Relaxed structures from a DFT study of these cases:
- H in place of one Ti atom 1.0 Å below the Si-terminated C54-TiSi2(111) surface; axes a < b < c, H sits at the side of the vacancy
- H in place of one Ti atom 1.8 Å below the Si-terminated C54-TiSi2(111) surface; axes a < b < c, H sits at the side of the vacancy
- H in place of one Ti atom 4.7 Å below the Si-terminated C54-TiSi2(111) surface; axes a < b < c, H sits at the side of the vacancy

They can include metastable forms, forms that only their symmetry keeps from distorting, and reference structures, such as a clean host or a free molecule. Many lattices were held, and may come from another functional. Learned potentials proposed many of the starting structures, and made any amorphous part.

A slab (1 H, 36 Si and 17 Ti atoms), relaxed in rev-vdW-DF2 with the first 15 atoms held:
54
Lattice="7.6399 0 0 -3.5942 8.9087 0 0 0 24.4" pbc="T T F"
Si 1.923 2.756 5.5
Si -1.822 5.725 5.5
Si 2.073 8.695 5.5
Si 4.988 2.775 6.434
Si 1.243 5.744 6.434
Si -2.502 8.714 6.434
Ti 3.425 0.784 6.756
Ti -0.319 3.754 6.756
Ti 3.576 6.724 6.756
Ti 6.49 0.804 7.689
Ti 2.746 3.773 7.689
Ti -0.999 6.743 7.689
Si 1.183 1.783 8.011
Si 5.079 4.752 8.011
Si 1.334 7.722 8.011
Si 4.264 1.831 8.922
Si 0.519 4.799 8.921
Si 4.407 7.779 8.927
Si -1.101 2.859 9.203
Si 2.795 5.837 9.213
Si -0.945 8.806 9.212
Si 1.947 2.837 10.138
Si -1.796 5.822 10.133
Si 2.109 8.789 10.147
Ti 0.396 0.862 10.525
Ti 4.273 3.845 10.481
Ti 0.538 6.808 10.5
Ti 3.429 0.894 11.441
Ti -0.311 3.867 11.407
Ti 3.591 6.865 11.435
Si 5.776 1.823 11.682
Si 2.028 4.815 11.683
Si -1.72 7.781 11.688
Si 1.241 1.932 12.737
Si 5.144 4.879 12.684
Si 1.402 7.878 12.696
Si 3.516 2.966 12.944
Si -0.224 5.914 12.98
Si 3.741 8.903 13.198
Si -1.11 2.986 13.643
Si 2.816 5.9 13.664
Si -0.926 8.813 13.743
Ti 4.952 0.994 14.296
Ti 1.234 3.981 14.338
Ti -2.487 6.851 14.341
Ti 4.393 3.935 15.115
Ti 0.683 6.98 15.122
Si 2.618 2.055 15.329
Si -0.952 5.105 15.506
Si 3.06 8.257 15.526
Si -0.889 2.76 15.926
Si 2.913 5.869 16
Si -0.767 8.806 16.105
H 3.737 8.813 16.755

A slab (1 H, 36 Si and 17 Ti atoms), relaxed in rev-vdW-DF2 with the first 15 atoms held:
54
Lattice="7.6399 0 0 -3.5942 8.9087 0 0 0 24.4" pbc="T T F"
Si 1.923 2.756 5.5
Si -1.822 5.725 5.5
Si 2.073 8.695 5.5
Si 4.988 2.775 6.434
Si 1.243 5.744 6.434
Si -2.502 8.714 6.434
Ti 3.425 0.784 6.756
Ti -0.319 3.754 6.756
Ti 3.576 6.724 6.756
Ti 6.49 0.804 7.689
Ti 2.746 3.773 7.689
Ti -0.999 6.743 7.689
Si 1.183 1.783 8.011
Si 5.079 4.752 8.011
Si 1.334 7.722 8.011
Si 4.261 1.832 8.923
Si 0.519 4.797 8.921
Si 4.407 7.779 8.929
Si -1.099 2.86 9.207
Si 2.794 5.833 9.212
Si -0.944 8.805 9.212
Si 1.946 2.843 10.143
Si -1.799 5.824 10.133
Si 2.104 8.79 10.142
Ti 0.395 0.863 10.529
Ti 4.277 3.843 10.493
Ti 0.536 6.801 10.497
Ti 3.435 0.902 11.432
Ti -0.315 3.873 11.414
Ti 3.584 6.858 11.427
Si 5.785 1.824 11.7
Si 2.028 4.817 11.691
Si -1.714 7.78 11.693
Si 1.259 1.937 12.724
Si 5.128 4.896 12.696
Si 1.411 7.864 12.694
Si 3.527 2.959 12.968
Si -0.225 5.917 12.979
Si 3.725 8.907 13.073
Si -1.118 3.006 13.668
Si 2.813 5.892 13.715
Si -0.887 8.847 13.734
Ti 1.221 3.959 14.33
Ti -2.487 6.92 14.345
Ti 5.014 0.986 14.369
Ti 4.391 3.983 15.136
Ti 0.69 6.986 15.112
Si 3.097 8.162 15.32
Si 2.652 2.072 15.364
Si -0.964 5.183 15.488
H 6.403 0.761 15.878
Si -0.86 2.87 15.965
Si 2.892 5.88 16.079
Si -0.834 8.789 16.096

A slab (1 H, 36 Si and 17 Ti atoms), relaxed in rev-vdW-DF2 with the first 15 atoms held:
54
Lattice="7.6399 0 0 -3.5942 8.9087 0 0 0 24.4" pbc="T T F"
Si 1.923 2.756 5.5
Si -1.822 5.725 5.5
Si 2.073 8.695 5.5
Si 4.988 2.775 6.434
Si 1.243 5.744 6.434
Si -2.502 8.714 6.434
Ti 3.425 0.784 6.756
Ti -0.319 3.754 6.756
Ti 3.576 6.724 6.756
Ti 6.49 0.804 7.689
Ti 2.746 3.773 7.689
Ti -0.999 6.743 7.689
Si 1.183 1.783 8.011
Si 5.079 4.752 8.011
Si 1.334 7.722 8.011
Si 4.256 1.831 8.925
Si 0.509 4.796 8.935
Si 4.415 7.766 8.928
Si -1.104 2.855 9.219
Si 2.788 5.831 9.216
Si -0.949 8.79 9.21
Si 1.945 2.862 10.134
Si -1.799 5.834 10.144
Si 2.1 8.794 10.143
Ti 0.402 0.86 10.518
Ti 4.281 3.841 10.499
Ti 0.545 6.804 10.519
Ti 3.433 0.907 11.391
Ti -0.317 3.858 11.433
Ti 3.566 6.877 11.424
Si 5.774 1.847 11.684
Si 2.05 4.793 11.744
Si -1.714 7.78 11.762
Si 1.274 1.915 12.724
Si 5.148 4.864 12.702
Si 1.362 7.935 12.759
Si 3.534 2.951 12.982
Si -0.221 5.903 12.981
Si 3.691 8.881 13.045
Si 2.823 5.97 13.731
Si -1.073 2.845 13.791
Si -0.786 8.884 13.754
Ti -2.438 6.877 14.331
Ti 1.3 3.946 14.352
Ti 4.412 4.008 15.143
Ti 0.665 6.956 15.15
Ti 0.561 1.046 15.165
Si -0.911 5.037 15.429
Si 2.902 2.047 15.452
Si 2.927 8.176 15.544
H 1.348 8.561 15.764
Si 6.496 2.705 16.136
Si 2.848 5.787 16.079
Si -1.086 8.566 16.103

A slab (1 H, 36 Si and 17 Ti atoms), relaxed in rev-vdW-DF2 with the first 15 atoms held:
54
Lattice="7.6399 0 0 -3.5942 8.9087 0 0 0 24.4" pbc="T T F"
Si 1.923 2.756 5.5
Si -1.822 5.725 5.5
Si 2.073 8.695 5.5
Si 4.988 2.775 6.434
Si 1.243 5.744 6.434
Si -2.502 8.714 6.434
Ti 3.425 0.784 6.756
Ti -0.319 3.754 6.756
Ti 3.576 6.724 6.756
Ti 6.49 0.804 7.689
Ti 2.746 3.773 7.689
Ti -0.999 6.743 7.689
Si 1.183 1.783 8.011
Si 5.079 4.752 8.011
Si 1.334 7.722 8.011
Si 4.256 1.832 8.927
Si 0.51 4.798 8.936
Si 4.415 7.762 8.929
Si -1.102 2.861 9.221
Si 2.789 5.83 9.215
Si -0.95 8.791 9.207
Si 1.945 2.865 10.135
Si -1.801 5.836 10.15
Si 2.102 8.787 10.13
Ti 0.401 0.862 10.511
Ti 4.285 3.841 10.51
Ti 0.545 6.807 10.518
Ti 3.434 0.901 11.389
Ti -0.315 3.862 11.449
Ti 3.568 6.866 11.418
Si 5.784 1.827 11.667
Si 2.043 4.803 11.74
Si -1.723 7.787 11.76
Si 1.276 1.923 12.71
Si 5.163 4.86 12.725
Si 1.382 7.956 12.765
Si 7.313 0.005 12.979
Si 3.539 2.952 12.98
Si -0.218 5.921 12.977
Si 2.848 5.941 13.745
Si -1.114 2.798 13.791
Si -0.751 8.872 13.753
Ti 1.265 3.964 14.33
Ti -2.463 6.915 14.329
Ti 0.65 6.97 15.145
Ti 0.509 1.019 15.161
Ti 4.425 3.968 15.167
Si 2.787 2.069 15.349
Si -0.941 5.109 15.442
Si 2.89 8.071 15.367
Si -0.957 2.855 16.15
Si 2.77 5.676 16.089
Si -1.083 8.606 16.099
H 4.075 2.42 16.27

A slab (1 H, 36 Si and 17 Ti atoms), relaxed in rev-vdW-DF2 with the first 15 atoms held:
54
Lattice="7.6399 0 0 -3.5942 8.9087 0 0 0 24.4" pbc="T T F"
Si 1.923 2.756 5.5
Si -1.822 5.725 5.5
Si 2.073 8.695 5.5
Si 4.988 2.775 6.434
Si 1.243 5.744 6.434
Si -2.502 8.714 6.434
Ti 3.425 0.784 6.756
Ti -0.319 3.754 6.756
Ti 3.576 6.724 6.756
Ti 6.49 0.804 7.689
Ti 2.746 3.773 7.689
Ti -0.999 6.743 7.689
Si 1.183 1.783 8.011
Si 5.079 4.752 8.011
Si 1.334 7.722 8.011
Si 4.266 1.889 8.879
Si 0.533 4.781 8.934
Si 4.436 7.747 8.912
Si -1.091 2.866 9.216
Si 2.81 5.815 9.208
Si -1.003 8.848 9.268
Si 1.954 2.858 10.136
Si -1.788 5.851 10.145
Si 2.214 8.712 10.103
Ti 0.362 0.883 10.474
Ti 4.302 3.853 10.496
Ti 0.565 6.816 10.499
H 0.505 8.679 10.462
Ti -0.301 3.882 11.406
Ti 3.62 6.829 11.412
Si 5.666 1.832 11.702
Si 2.058 4.791 11.73
Si -1.668 7.885 11.665
Si 1.263 1.901 12.658
Si 5.167 4.882 12.705
Si 1.459 7.793 12.761
Si 3.595 2.832 12.908
Si 3.683 8.886 12.947
Si -0.226 5.923 12.968
Si 2.803 0.02 13.682
Si -1.002 2.921 13.679
Si 2.894 5.899 13.74
Ti 1.321 3.914 14.346
Ti -2.402 6.932 14.333
Ti 5.094 0.964 14.402
Ti 0.528 0.986 15.086
Ti 4.42 3.974 15.103
Ti 0.672 6.936 15.132
Si 2.848 2.061 15.422
Si -0.91 5.065 15.469
Si 2.996 7.995 15.458
Si -1.048 2.741 16.034
Si 2.795 5.664 16.096
Si -0.964 8.648 16.071

A slab (1 H, 36 Si and 17 Ti atoms), relaxed in rev-vdW-DF2 with the first 15 atoms held:
54
Lattice="7.6399 0 0 -3.5942 8.9087 0 0 0 24.4" pbc="T T F"
Si 1.923 2.756 5.5
Si -1.822 5.725 5.5
Si 2.073 8.695 5.5
Si 4.988 2.775 6.434
Si 1.243 5.744 6.434
Si -2.502 8.714 6.434
Ti 3.425 0.784 6.756
Ti -0.319 3.754 6.756
Ti 3.576 6.724 6.756
Ti 6.49 0.804 7.689
Ti 2.746 3.773 7.689
Ti -0.999 6.743 7.689
Si 1.183 1.783 8.011
Si 5.079 4.752 8.011
Si 1.334 7.722 8.011
Si 4.273 1.894 8.826
Si 0.542 4.786 8.924
Si 4.454 7.779 8.916
Si -1.078 2.885 9.196
Si 2.818 5.833 9.214
Si -0.901 8.815 9.337
Si 1.91 2.877 10.137
Si -1.798 5.844 10.142
Si 2.143 8.713 10.128
Ti 0.324 0.892 10.48
Ti 4.302 3.809 10.513
Ti 0.562 6.779 10.499
H 4.384 1.956 10.645
Ti -0.302 3.897 11.411
Ti 3.643 6.835 11.419
Si -1.626 7.908 11.641
Si 2.065 4.799 11.743
Si 5.745 1.798 11.816
Si 1.243 1.921 12.669
Si 5.167 4.892 12.718
Si 1.446 7.853 12.695
Si 3.579 2.87 12.982
Si -0.216 5.947 12.968
Si 3.715 8.858 12.966
Si 2.8 0.048 13.675
Si -0.995 3.001 13.738
Si 2.891 5.936 13.741
Ti -2.399 6.946 14.347
Ti 5.1 0.989 14.385
Ti 1.344 3.938 14.363
Ti 0.539 1.018 15.096
Ti 4.435 4.011 15.14
Ti 0.685 6.973 15.122
Si 2.863 2.093 15.462
Si -0.887 5.087 15.486
Si 3.001 8.038 15.475
Si -1.04 2.757 16.082
Si 2.814 5.711 16.097
Si -0.957 8.669 16.064
